Relaxed structures from a DFT study of the reaction O-SiPh(OMe)2* + H2O → O-Si(OH)(OMe)2* + C6H6 (co-reactant's ligand exchange; following O-H* + SiPh(OMe)3 → O-SiPh(OMe)2* + MeOH; the grafted Si is bonded to one O of the surface) on α-cristobalite SiO2(101) with 4.9 single silanols per nm²

They can include metastable forms and reference structures, such as a clean host or a free molecule. Learned potentials proposed many of the starting structures, and made any amorphous part.

A slab (C8H28O67Si33), relaxed in r2SCAN+rVV10 with the first 40 atoms held:
136
Lattice="12.8567 0 0 -2.0524 12.6918 0 0 0 27.5" pbc="T T F"
H 7.08 2.814 6
H 3.353 5.987 6
H -0.375 9.16 6
H 8.755 12.333 6
H 1.73 0.184 6.474
H 10.859 3.357 6.474
H 7.132 6.53 6.474
H 3.405 9.703 6.474
O 5.86 1.102 7.332
O 2.133 4.275 7.332
O 11.262 7.448 7.332
O 7.535 10.621 7.332
Si 6.589 2.542 7.355
Si 2.862 5.715 7.355
Si -0.866 8.888 7.355
Si 8.264 12.061 7.355
Si 2.254 0.294 7.843
O 9.266 0.518 7.774
Si 11.383 3.467 7.843
O 5.539 3.691 7.774
Si 7.656 6.64 7.843
O 1.812 6.864 7.774
Si 3.929 9.813 7.843
O 10.942 10.037 7.774
O 0 2.816 7.898
O 9.129 5.989 7.898
O 5.402 9.162 7.898
O 1.675 12.335 7.898
Si 5.232 0.017 8.345
O 2.383 1.84 8.29
Si 1.505 3.19 8.345
O 11.512 5.013 8.29
Si 10.634 6.363 8.345
O 7.785 8.186 8.29
Si 6.907 9.536 8.345
O 4.058 11.358 8.29
O 7.806 2.577 8.414
O 4.078 5.75 8.414
O 0.351 8.923 8.414
O 9.48 12.096 8.414
Si 9.102 1.72 8.844
Si 5.383 4.892 8.849
Si 10.776 11.237 8.846
O 10.411 2.667 8.866
O 6.679 5.853 8.862
Si 1.65 8.063 8.853
O 2.951 9.022 8.864
O -0.776 12.192 8.868
O 5.251 0.666 9.823
O 10.695 7.036 9.805
O 6.91 10.18 9.831
O 1.507 3.781 9.851
O 8.867 1.142 10.33
O 5.243 4.289 10.341
O 1.477 7.468 10.345
O 10.557 10.641 10.33
O 9.394 5.258 11.191
Si 4.666 0.412 11.302
Si 10.082 6.72 11.255
O 5.543 8.506 11.294
Si 6.324 9.922 11.313
O 1.842 11.68 11.287
Si 0.965 3.582 11.36
O 0.219 2.15 11.477
O 8.986 7.847 11.624
O 3.642 1.59 11.714
O -0.058 4.772 11.726
Si 9.482 1.3 11.815
Si 5.812 4.506 11.843
Si -1.736 10.772 11.837
O 5.325 11.106 11.755
O 10.943 0.614 11.856
Si 2.015 7.661 11.861
O -0.249 10.153 11.934
O 7.295 3.901 12.047
O 3.482 7.021 12.056
O 9.669 2.85 12.23
O 5.906 6.074 12.2
O 2.151 9.232 12.225
Si 8.846 4.237 12.328
Si 1.263 10.572 12.309
O -1.615 12.319 12.291
O 5.871 0.459 12.374
Si 12.426 0.985 12.378
O 2.204 3.662 12.398
O 11.251 6.802 12.36
Si 5.017 7.411 12.369
O 7.539 9.911 12.383
Si 8.818 8.998 12.749
O 8.491 0.553 12.843
Si 3.497 2.782 12.803
O 4.812 3.719 12.834
Si -0.308 5.948 12.824
O 10.131 9.945 12.814
Si 5.123 12.302 12.829
O 0.985 6.925 12.864
O 9.057 4.93 13.79
O 1.36 11.189 13.791
O 12.397 1.514 13.921
O 5.135 7.982 13.882
H 9.966 4.93 14.128
H 6.019 8.187 14.208
O 8.502 8.318 14.195
O 3.204 2.225 14.299
O -0.707 5.365 14.27
H 8.766 7.396 14.301
O 4.858 11.755 14.329
H 12.267 0.85 14.613
H 3.74 1.504 14.674
H -0.079 4.747 14.731
H 2.842 8.997 14.748
H 4.019 12.049 14.713
H 0.377 2.776 14.883
H 1.734 3.381 15.182
H -1.149 9.856 15.276
O 0.795 3.504 15.38
Si 1.296 11.397 15.39
O 2.341 12.677 15.603
C -1.411 10.81 15.724
C 2.915 9.27 15.8
H 9.369 10.296 15.86
C -0.42 11.778 15.944
H 3.865 9.786 15.955
C 10.12 11.052 16.056
O 1.812 10.097 16.195
H 2.886 8.368 16.408
C 1.253 0.305 16.515
C 9.764 12.267 16.637
H 1.983 1.093 16.663
H 5.746 1.006 16.755
C 4.908 0.327 16.901
C -0.07 0.546 16.871
H 8.73 12.459 16.9
H 12.514 1.501 17.305
H 3.196 12.124 17.424
H 4.142 0.823 17.5

A slab (C8H28O67Si33), relaxed in r2SCAN+rVV10 with the first 40 atoms held:
136
Lattice="12.8567 0 0 -2.0524 12.6918 0 0 0 27.5" pbc="T T F"
H 7.08 2.814 6
H 3.353 5.987 6
H -0.375 9.16 6
H 8.755 12.333 6
H 1.73 0.184 6.474
H 10.859 3.357 6.474
H 7.132 6.53 6.474
H 3.405 9.703 6.474
O 5.86 1.102 7.332
O 2.133 4.275 7.332
O 11.262 7.448 7.332
O 7.535 10.621 7.332
Si 6.589 2.542 7.355
Si 2.862 5.715 7.355
Si -0.866 8.888 7.355
Si 8.264 12.061 7.355
Si 2.254 0.294 7.843
O 9.266 0.518 7.774
Si 11.383 3.467 7.843
O 5.539 3.691 7.774
Si 7.656 6.64 7.843
O 1.812 6.864 7.774
Si 3.929 9.813 7.843
O 10.942 10.037 7.774
O 0 2.816 7.898
O 9.129 5.989 7.898
O 5.402 9.162 7.898
O 1.675 12.335 7.898
Si 5.232 0.017 8.345
O 2.383 1.84 8.29
Si 1.505 3.19 8.345
O 11.512 5.013 8.29
Si 10.634 6.363 8.345
O 7.785 8.186 8.29
Si 6.907 9.536 8.345
O 4.058 11.358 8.29
O 7.806 2.577 8.414
O 4.078 5.75 8.414
O 0.351 8.923 8.414
O 9.48 12.096 8.414
Si 9.099 1.723 8.839
O 10.412 2.665 8.869
Si 5.383 4.892 8.85
O 6.681 5.851 8.863
Si 1.65 8.064 8.854
O 2.953 9.019 8.865
Si 10.775 11.238 8.852
O -0.775 12.19 8.867
O 5.265 0.649 9.837
O 1.513 3.789 9.842
O 10.7 7.009 9.818
O 6.939 10.17 9.829
O 8.818 1.167 10.324
O 5.24 4.298 10.345
O 10.543 10.675 10.349
O 1.465 7.48 10.35
O 9.428 5.19 11.199
O 5.577 8.428 11.23
O 1.841 11.616 11.213
Si 4.68 0.342 11.31
Si 0.975 3.525 11.34
Si 10.098 6.665 11.267
Si 6.332 9.858 11.289
O 0.258 2.071 11.404
O 8.994 7.78 11.645
O -0.074 4.687 11.731
O 5.3 11.018 11.706
O 10.917 0.607 11.772
Si 9.441 1.26 11.804
O 3.662 1.512 11.761
Si 5.802 4.48 11.855
Si 1.998 7.642 11.872
O -0.279 10.161 11.938
Si 11.088 10.776 11.868
O 7.292 3.884 12.042
O 3.477 7.024 12.045
Si 12.38 0.981 12.347
O 9.641 2.791 12.317
Si 8.839 4.202 12.345
O 5.883 6.038 12.261
O 2.096 9.202 12.293
Si 1.24 10.57 12.288
O 5.858 0.307 12.415
O 2.216 3.614 12.366
O 11.263 6.73 12.381
Si 5.015 7.396 12.35
O 7.528 9.843 12.378
O -1.67 12.31 12.381
O 8.475 0.473 12.819
Si 3.496 2.732 12.818
O 4.816 3.664 12.83
Si -0.297 5.865 12.829
Si 8.813 8.943 12.758
O 10.114 9.903 12.82
Si 5.139 12.176 12.832
O 0.993 6.848 12.858
O 1.329 11.281 13.727
O 9.036 4.922 13.798
O 5.129 8.054 13.831
O 12.228 1.558 13.873
H 11.442 2.101 13.998
H 9.946 4.964 14.131
H 6.016 8.248 14.158
O 8.497 8.252 14.2
O 3.162 2.244 14.319
O -0.675 5.259 14.274
H 8.69 7.308 14.263
O 5.065 11.601 14.332
H 4.364 11.003 14.637
H 3.637 1.494 14.741
H -0.047 4.63 14.726
H -0.609 9.526 14.911
H 0.418 2.612 15.047
H 2.178 8.509 14.991
H 1.757 3.279 15.199
Si 1.642 11.382 15.308
O 0.823 3.408 15.427
O 4.303 0.19 15.566
O 2.861 10.358 15.693
C -0.853 10.157 15.761
C 2.646 8.95 15.874
H 3.616 8.482 16.018
H 10.06 9.278 15.988
C 0.059 11.122 16.21
H 6.253 0.236 16.265
C 10.762 10.011 16.366
C 5.255 0.535 16.582
H 5.215 1.616 16.711
H 2.012 8.777 16.746
C -0.311 11.937 17.286
C 10.416 10.828 17.436
H 5.009 0.049 17.527
H 2.415 0.02 17.636
H 9.443 10.725 17.901
C -1.549 11.79 17.897
H -1.825 12.438 18.721

A slab (C8H28O67Si33), relaxed in r2SCAN+rVV10 with the first 40 atoms held:
136
Lattice="12.8567 0 0 -2.0524 12.6918 0 0 0 27.5" pbc="T T F"
H 7.08 2.814 6
H 3.353 5.987 6
H -0.375 9.16 6
H 8.755 12.333 6
H 1.73 0.184 6.474
H 10.859 3.357 6.474
H 7.132 6.53 6.474
H 3.405 9.703 6.474
O 5.86 1.102 7.332
O 2.133 4.275 7.332
O 11.262 7.448 7.332
O 7.535 10.621 7.332
Si 6.589 2.542 7.355
Si 2.862 5.715 7.355
Si -0.866 8.888 7.355
Si 8.264 12.061 7.355
Si 2.254 0.294 7.843
O 9.266 0.518 7.774
Si 11.383 3.467 7.843
O 5.539 3.691 7.774
Si 7.656 6.64 7.843
O 1.812 6.864 7.774
Si 3.929 9.813 7.843
O 10.942 10.037 7.774
O 0 2.816 7.898
O 9.129 5.989 7.898
O 5.402 9.162 7.898
O 1.675 12.335 7.898
Si 5.232 0.017 8.345
O 2.383 1.84 8.29
Si 1.505 3.19 8.345
O 11.512 5.013 8.29
Si 10.634 6.363 8.345
O 7.785 8.186 8.29
Si 6.907 9.536 8.345
O 4.058 11.358 8.29
O 7.806 2.577 8.414
O 4.078 5.75 8.414
O 0.351 8.923 8.414
O 9.48 12.096 8.414
Si 9.1 1.718 8.843
Si 5.382 4.892 8.847
Si 10.776 11.238 8.849
O 10.41 2.667 8.866
O 6.679 5.853 8.863
Si 1.65 8.065 8.853
O 2.952 9.022 8.865
O -0.773 12.189 8.867
O 5.246 0.648 9.83
O 1.535 3.795 9.845
O 10.695 7.02 9.815
O 6.917 10.179 9.829
O 8.845 1.135 10.321
O 5.233 4.29 10.339
O 10.556 10.654 10.338
O 1.474 7.484 10.352
O 9.346 5.273 11.199
Si 4.671 0.406 11.313
Si 0.957 3.551 11.332
Si 10.072 6.715 11.266
O 5.533 8.516 11.292
Si 6.319 9.928 11.306
O 1.848 11.675 11.341
O 0.237 2.11 11.391
O 9.008 7.87 11.638
O 3.649 1.593 11.707
O -0.076 4.736 11.699
O 5.32 11.121 11.727
O 10.937 0.607 11.804
Si 9.482 1.295 11.798
Si 5.797 4.514 11.842
Si 11.105 10.81 11.85
Si 2.002 7.66 11.874
O -0.27 10.174 11.958
O 7.268 3.89 12.056
O 3.475 7.032 12.064
O 9.657 2.852 12.193
O 5.899 6.082 12.193
Si 8.822 4.224 12.323
O 2.113 9.222 12.281
O -1.624 12.351 12.306
O 5.877 0.47 12.383
Si 12.398 1.016 12.37
O 2.162 3.626 12.42
O 11.237 6.75 12.384
Si 5.011 7.42 12.368
O 7.525 9.917 12.383
Si 1.239 10.574 12.354
O 8.497 0.554 12.839
Si 3.489 2.782 12.79
O 4.779 3.745 12.833
Si -0.308 5.9 12.805
Si 8.814 9.022 12.758
O 10.115 9.982 12.829
Si 5.133 12.304 12.817
O 0.978 6.883 12.854
O 9.035 4.889 13.798
O 1.306 11.182 13.846
O 12.205 1.558 13.866
O 5.135 7.989 13.882
H 9.939 4.852 14.143
H 6.017 8.215 14.198
O 8.484 8.347 14.203
H -0.032 2.164 14.314
O 3.219 2.201 14.292
O -0.669 5.28 14.256
H 8.789 7.444 14.339
O 4.873 11.729 14.307
H 3.78 1.489 14.652
H -0.059 4.645 14.671
H 4.025 12.016 14.678
H 2.951 9.157 14.805
H -1.339 10.48 14.945
H 1.798 2.906 15.071
O 0.91 3.225 15.338
Si 1.354 11.468 15.431
O 4.52 0.018 15.536
C -1.431 11.302 15.647
H 9.291 11.123 15.728
C 2.963 9.349 15.877
H 0.705 2.746 16.15
H 3.916 9.815 16.134
C 10.16 11.658 16.093
C -0.29 11.991 16.077
O 1.868 10.189 16.271
H 2.864 8.405 16.41
H 6.204 0.325 16.692
C 5.12 0.399 16.787
C 12.066 0.01 16.998
C 1.596 0.348 16.989
H 4.85 1.431 17.011
H 11.08 0.291 17.346
H 2.458 0.902 17.348
C 0.331 0.694 17.454
H 2.737 12.438 17.597
H 0.221 1.491 18.184

A slab (C8H28O67Si33), relaxed in r2SCAN+rVV10 with the first 40 atoms held:
136
Lattice="12.8567 0 0 -2.0524 12.6918 0 0 0 27.5" pbc="T T F"
H 7.08 2.814 6
H 3.353 5.987 6
H -0.375 9.16 6
H 8.755 12.333 6
H 1.73 0.184 6.474
H 10.859 3.357 6.474
H 7.132 6.53 6.474
H 3.405 9.703 6.474
O 5.86 1.102 7.332
O 2.133 4.275 7.332
O 11.262 7.448 7.332
O 7.535 10.621 7.332
Si 6.589 2.542 7.355
Si 2.862 5.715 7.355
Si -0.866 8.888 7.355
Si 8.264 12.061 7.355
Si 2.254 0.294 7.843
O 9.266 0.518 7.774
Si 11.383 3.467 7.843
O 5.539 3.691 7.774
Si 7.656 6.64 7.843
O 1.812 6.864 7.774
Si 3.929 9.813 7.843
O 10.942 10.037 7.774
O 0 2.816 7.898
O 9.129 5.989 7.898
O 5.402 9.162 7.898
O 1.675 12.335 7.898
Si 5.232 0.017 8.345
O 2.383 1.84 8.29
Si 1.505 3.19 8.345
O 11.512 5.013 8.29
Si 10.634 6.363 8.345
O 7.785 8.186 8.29
Si 6.907 9.536 8.345
O 4.058 11.358 8.29
O 7.806 2.577 8.414
O 4.078 5.75 8.414
O 0.351 8.923 8.414
O 9.48 12.096 8.414
Si 9.101 1.719 8.844
Si 5.382 4.892 8.848
Si 10.773 11.237 8.848
O 10.41 2.668 8.866
O 6.68 5.851 8.863
Si 1.651 8.066 8.853
O 2.953 9.022 8.864
O -0.775 12.188 8.867
O 5.264 0.644 9.839
O 1.513 3.781 9.848
O 10.696 7.019 9.816
O 6.934 10.184 9.822
O 8.853 1.138 10.324
O 5.227 4.299 10.343
O 10.522 10.649 10.33
O 1.484 7.494 10.357
O 9.361 5.265 11.203
O 5.548 8.493 11.249
Si 4.669 0.377 11.314
Si 0.952 3.558 11.343
Si 10.072 6.716 11.266
Si 6.321 9.915 11.286
O 1.799 11.669 11.257
O 0.217 2.127 11.461
O 9 7.863 11.635
O 3.669 1.579 11.727
O -0.068 4.757 11.701
O 5.301 11.094 11.684
O 10.92 0.607 11.847
Si 9.461 1.291 11.813
Si 5.792 4.514 11.847
Si 11.08 10.79 11.839
Si 2.003 7.685 11.88
O -0.296 10.145 11.904
O 7.268 3.898 12.048
O 3.476 7.068 12.095
O 9.645 2.846 12.219
O 5.886 6.079 12.215
Si 8.82 4.226 12.328
O 2.1 9.251 12.289
Si 1.199 10.59 12.295
O -1.636 12.332 12.294
O 5.833 0.344 12.433
Si 12.387 0.997 12.405
O 2.183 3.649 12.391
O 11.236 6.763 12.387
Si 5.025 7.435 12.361
O 7.514 9.91 12.376
O 8.45 0.555 12.827
Si 3.487 2.782 12.792
O 4.788 3.734 12.84
Si -0.306 5.921 12.806
Si 8.798 9.013 12.759
O 10.101 9.97 12.834
Si 5.138 12.236 12.828
O 0.977 6.91 12.86
O 9.022 4.903 13.8
O 1.211 11.265 13.762
O 12.23 1.455 13.936
O 5.194 8.056 13.853
H 6.098 8.23 14.148
H 9.924 4.867 14.15
O 8.438 8.323 14.191
O 3.168 2.236 14.29
O -0.655 5.297 14.259
H 8.759 7.425 14.33
O 5.082 11.633 14.321
H -0.048 2.096 14.39
H 4.393 11.016 14.606
H 3.668 1.473 14.666
H -0.041 4.649 14.651
H -1.154 11.96 14.829
H 2.031 8.57 14.932
H 1.801 2.919 15.031
O 0.909 3.238 15.312
Si 1.669 11.398 15.3
O 4.419 0.192 15.406
O 2.86 10.345 15.676
H 3.593 8.434 15.751
C 2.626 8.929 15.774
C -1.067 11.631 15.859
H 0.828 3.022 16.245
H 9.692 11.87 16.224
H 5.483 1.651 16.362
C 0.182 11.259 16.376
H 6.145 0.013 16.541
C 5.229 0.603 16.513
C 10.648 11.584 16.648
H 2.104 8.701 16.705
H 4.681 0.495 17.453
C 0.254 10.846 17.712
C 10.737 11.159 17.968
H 1.209 10.555 18.139
C -0.888 10.793 18.502
H 9.845 11.108 18.582
H -0.819 10.461 19.531

A slab (C2H22O67Si33), relaxed in r2SCAN+rVV10 with the first 40 atoms held:
124
Lattice="12.8567 0 0 -2.0524 12.6918 0 0 0 27.5" pbc="T T F"
H 7.08 2.814 6
H 3.353 5.987 6
H -0.375 9.16 6
H 8.755 12.333 6
H 1.73 0.184 6.474
H 10.859 3.357 6.474
H 7.132 6.53 6.474
H 3.405 9.703 6.474
O 5.86 1.102 7.332
O 2.133 4.275 7.332
O 11.262 7.448 7.332
O 7.535 10.621 7.332
Si 6.589 2.542 7.355
Si 2.862 5.715 7.355
Si -0.866 8.888 7.355
Si 8.264 12.061 7.355
Si 2.254 0.294 7.843
O 9.266 0.518 7.774
Si 11.383 3.467 7.843
O 5.539 3.691 7.774
Si 7.656 6.64 7.843
O 1.812 6.864 7.774
Si 3.929 9.813 7.843
O 10.942 10.037 7.774
O 0 2.816 7.898
O 9.129 5.989 7.898
O 5.402 9.162 7.898
O 1.675 12.335 7.898
Si 5.232 0.017 8.345
O 2.383 1.84 8.29
Si 1.505 3.19 8.345
O 11.512 5.013 8.29
Si 10.634 6.363 8.345
O 7.785 8.186 8.29
Si 6.907 9.536 8.345
O 4.058 11.358 8.29
O 7.806 2.577 8.414
O 4.078 5.75 8.414
O 0.351 8.923 8.414
O 9.48 12.096 8.414
Si 10.772 11.237 8.847
Si 9.11 1.721 8.851
O 10.409 2.679 8.863
Si 5.378 4.891 8.853
O 6.679 5.848 8.863
Si 1.65 8.064 8.854
O 2.952 9.022 8.865
O -0.773 12.184 8.868
O 5.247 0.634 9.839
O 1.54 3.831 9.822
O 10.683 7.012 9.818
O 6.905 10.178 9.829
O 5.194 4.305 10.348
O 10.494 10.662 10.328
O 8.958 1.151 10.354
O 1.468 7.488 10.354
O 0.169 2.104 11.238
O 9.236 5.319 11.193
Si 4.621 0.388 11.305
Si 0.903 3.548 11.271
Si 10.017 6.735 11.253
O 5.504 8.501 11.27
Si 6.287 9.918 11.295
O 1.782 11.662 11.294
O -0.148 4.724 11.623
O 8.988 7.925 11.599
O 3.609 1.591 11.672
O 5.275 11.107 11.707
Si 11.055 10.809 11.835
Si 9.46 1.37 11.88
Si 5.698 4.508 11.875
Si 1.949 7.668 11.89
O -0.334 10.145 11.891
O 10.928 0.752 12.135
O 7.176 3.9 12.093
O 3.426 7.071 12.126
O 5.813 6.074 12.246
O 9.576 2.935 12.26
Si 8.716 4.296 12.344
O 2.038 9.228 12.309
Si 1.156 10.581 12.322
O -1.635 12.357 12.263
O 5.799 0.397 12.411
Si 12.488 1.073 12.377
O 2.067 3.596 12.388
O 11.175 6.737 12.383
Si 4.973 7.445 12.385
O 7.479 9.928 12.386
O 8.401 0.61 12.828
Si 3.384 2.743 12.795
O 4.67 3.725 12.844
Si -0.369 5.867 12.75
O 0.908 6.858 12.833
Si 8.775 9.04 12.755
O 10.064 10.018 12.842
Si 5.099 12.284 12.807
O -0.113 1.746 13.84
O 8.918 5.017 13.796
O 1.125 11.22 13.797
O 5.157 8.085 13.867
H 0.811 1.771 14.132
O 3.011 2.112 14.237
H 9.81 4.957 14.164
O -0.721 5.173 14.182
H 6.063 8.196 14.183
O 8.436 8.308 14.168
H 8.698 7.384 14.255
O 4.958 11.745 14.328
H -0.342 4.305 14.357
H 4.479 10.931 14.553
H 3.63 1.496 14.678
H 1.797 8.543 15.03
H 5.499 0.107 15.163
H -1.161 10.742 15.3
Si 1.755 11.384 15.282
O 4.557 0.139 15.397
O 2.896 10.252 15.541
H 3.435 8.28 15.65
H -1.045 12.462 15.732
C 2.536 8.878 15.763
C -0.83 11.445 16.068
O 0.558 11.281 16.351
H 2.125 8.764 16.766
H -1.379 11.254 16.988

A slab (C2H22O67Si33), relaxed in r2SCAN+rVV10 with the first 40 atoms held:
124
Lattice="12.8567 0 0 -2.0524 12.6918 0 0 0 27.5" pbc="T T F"
H 7.08 2.814 6
H 3.353 5.987 6
H -0.375 9.16 6
H 8.755 12.333 6
H 1.73 0.184 6.474
H 10.859 3.357 6.474
H 7.132 6.53 6.474
H 3.405 9.703 6.474
O 5.86 1.102 7.332
O 2.133 4.275 7.332
O 11.262 7.448 7.332
O 7.535 10.621 7.332
Si 6.589 2.542 7.355
Si 2.862 5.715 7.355
Si -0.866 8.888 7.355
Si 8.264 12.061 7.355
Si 2.254 0.294 7.843
O 9.266 0.518 7.774
Si 11.383 3.467 7.843
O 5.539 3.691 7.774
Si 7.656 6.64 7.843
O 1.812 6.864 7.774
Si 3.929 9.813 7.843
O 10.942 10.037 7.774
O 0 2.816 7.898
O 9.129 5.989 7.898
O 5.402 9.162 7.898
O 1.675 12.335 7.898
Si 5.232 0.017 8.345
O 2.383 1.84 8.29
Si 1.505 3.19 8.345
O 11.512 5.013 8.29
Si 10.634 6.363 8.345
O 7.785 8.186 8.29
Si 6.907 9.536 8.345
O 4.058 11.358 8.29
O 7.806 2.577 8.414
O 4.078 5.75 8.414
O 0.351 8.923 8.414
O 9.48 12.096 8.414
Si 10.772 11.237 8.846
Si 9.11 1.721 8.851
O 10.409 2.679 8.863
Si 5.378 4.891 8.853
O 6.679 5.848 8.864
Si 1.65 8.064 8.854
O 2.952 9.022 8.865
O -0.773 12.184 8.868
O 5.248 0.634 9.839
O 1.54 3.83 9.823
O 10.684 7.011 9.818
O 6.906 10.179 9.829
O 5.194 4.305 10.347
O 10.493 10.661 10.328
O 8.957 1.152 10.354
O 1.467 7.489 10.355
O 0.17 2.1 11.238
O 9.239 5.314 11.192
Si 4.621 0.385 11.304
Si 0.903 3.545 11.272
Si 10.018 6.732 11.253
O 5.507 8.496 11.262
Si 6.288 9.915 11.294
O 1.784 11.658 11.291
O -0.149 4.72 11.626
O 8.988 7.92 11.6
O 3.609 1.587 11.673
O 5.275 11.101 11.709
Si 11.055 10.806 11.834
Si 9.459 1.367 11.881
Si 5.698 4.507 11.874
Si 1.947 7.668 11.891
O -0.333 10.143 11.89
O 10.928 0.749 12.133
O 7.177 3.898 12.092
O 3.427 7.072 12.125
O 5.813 6.072 12.247
O 9.575 2.932 12.264
Si 8.716 4.294 12.344
O 2.037 9.227 12.314
Si 1.156 10.58 12.322
O -1.636 12.354 12.264
O 5.799 0.393 12.411
Si 12.488 1.07 12.377
O 2.068 3.593 12.388
O 11.176 6.735 12.383
Si 4.975 7.444 12.38
O 7.479 9.924 12.386
O 8.402 0.605 12.827
Si 3.384 2.74 12.796
O 4.671 3.722 12.843
Si -0.368 5.864 12.752
O 0.91 6.854 12.832
Si 8.775 9.035 12.755
O 10.064 10.014 12.841
Si 5.099 12.28 12.807
O -0.114 1.743 13.84
O 8.917 5.017 13.795
O 1.124 11.226 13.793
O 5.153 8.09 13.859
H 0.81 1.766 14.134
O 3.013 2.111 14.238
H 9.808 4.957 14.165
O -0.721 5.172 14.183
H 6.055 8.194 14.188
O 8.439 8.304 14.169
H 8.695 7.378 14.252
O 4.956 11.743 14.33
H -0.342 4.304 14.361
H 4.484 10.926 14.556
H 3.633 1.495 14.68
H 2.912 8.285 14.918
H 5.5 0.1 15.167
H -1.143 10.729 15.251
Si 1.749 11.387 15.282
O 4.558 0.137 15.401
O 2.882 10.251 15.553
H -1.099 12.434 15.749
H 1.454 8.745 15.84
C 2.536 8.872 15.753
C -0.848 11.414 16.049
O 0.543 11.297 16.341
H 3.007 8.53 16.673
H -1.397 11.166 16.955

A slab (C2H22O67Si33), relaxed in r2SCAN+rVV10 with the first 40 atoms held:
124
Lattice="12.8567 0 0 -2.0524 12.6918 0 0 0 27.5" pbc="T T F"
H 7.08 2.814 6
H 3.353 5.987 6
H -0.375 9.16 6
H 8.755 12.333 6
H 1.73 0.184 6.474
H 10.859 3.357 6.474
H 7.132 6.53 6.474
H 3.405 9.703 6.474
O 5.86 1.102 7.332
O 2.133 4.275 7.332
O 11.262 7.448 7.332
O 7.535 10.621 7.332
Si 6.589 2.542 7.355
Si 2.862 5.715 7.355
Si -0.866 8.888 7.355
Si 8.264 12.061 7.355
Si 2.254 0.294 7.843
O 9.266 0.518 7.774
Si 11.383 3.467 7.843
O 5.539 3.691 7.774
Si 7.656 6.64 7.843
O 1.812 6.864 7.774
Si 3.929 9.813 7.843
O 10.942 10.037 7.774
O 0 2.816 7.898
O 9.129 5.989 7.898
O 5.402 9.162 7.898
O 1.675 12.335 7.898
Si 5.232 0.017 8.345
O 2.383 1.84 8.29
Si 1.505 3.19 8.345
O 11.512 5.013 8.29
Si 10.634 6.363 8.345
O 7.785 8.186 8.29
Si 6.907 9.536 8.345
O 4.058 11.358 8.29
O 7.806 2.577 8.414
O 4.078 5.75 8.414
O 0.351 8.923 8.414
O 9.48 12.096 8.414
Si 10.773 11.238 8.847
Si 9.109 1.721 8.85
O 10.409 2.679 8.863
Si 5.378 4.891 8.853
O 6.679 5.848 8.863
Si 1.65 8.063 8.854
O 2.951 9.021 8.865
O -0.773 12.185 8.868
O 5.25 0.644 9.835
O 1.538 3.828 9.824
O 10.681 7.014 9.817
O 6.909 10.169 9.832
O 5.194 4.306 10.348
O 10.501 10.664 10.331
O 8.951 1.154 10.354
O 1.467 7.481 10.352
O 0.153 2.114 11.244
O 9.222 5.331 11.191
Si 4.61 0.394 11.294
Si 0.898 3.553 11.274
Si 10.009 6.744 11.251
O 5.489 8.513 11.289
Si 6.282 9.924 11.296
O 1.77 11.668 11.258
O -0.148 4.736 11.621
O 8.984 7.939 11.593
O 3.599 1.594 11.667
O 5.28 11.131 11.68
Si 11.051 10.819 11.841
Si 9.45 1.379 11.879
Si 5.691 4.514 11.877
Si 1.943 7.673 11.889
O -0.337 10.16 11.92
O 10.915 0.755 12.136
O 7.17 3.907 12.102
O 3.417 7.069 12.133
O 5.804 6.08 12.246
O 9.573 2.946 12.253
Si 8.71 4.305 12.343
O 2.04 9.238 12.277
Si 1.166 10.591 12.303
O -1.645 12.369 12.268
O 5.78 0.394 12.412
Si 12.473 1.082 12.382
O 2.061 3.596 12.392
O 11.164 6.742 12.384
Si 4.96 7.448 12.398
O 7.469 9.934 12.393
Si -0.375 5.877 12.749
O 8.385 0.631 12.829
Si 3.378 2.743 12.796
O 4.664 3.725 12.844
O 0.895 6.875 12.832
Si 8.769 9.047 12.754
O 10.055 10.029 12.845
Si 5.092 12.294 12.793
O -0.139 1.754 13.846
O 8.919 5.024 13.796
O 1.187 11.263 13.767
O 5.144 8.073 13.887
H 0.773 1.733 14.174
O 3.01 2.111 14.238
H 9.816 4.969 14.154
O -0.728 5.178 14.178
H 8.689 7.376 14.235
H 6.054 8.195 14.188
O 8.441 8.306 14.166
O 4.955 11.715 14.301
H -0.347 4.31 14.35
H 4.411 10.921 14.455
H 3.613 1.496 14.696
H 5.476 0.12 15.25
O 2.911 10.15 15.33
H -1.072 10.606 15.296
Si 1.794 11.34 15.26
O 4.542 0.108 15.508
H -0.165 9.289 16.076
C -0.493 10.327 16.179
H 3.955 8.678 16.277
O 0.62 11.206 16.354
C 3.437 9.598 16.542
H 4.14 10.293 17.006
H -1.123 10.415 17.062
H 2.631 9.379 17.245
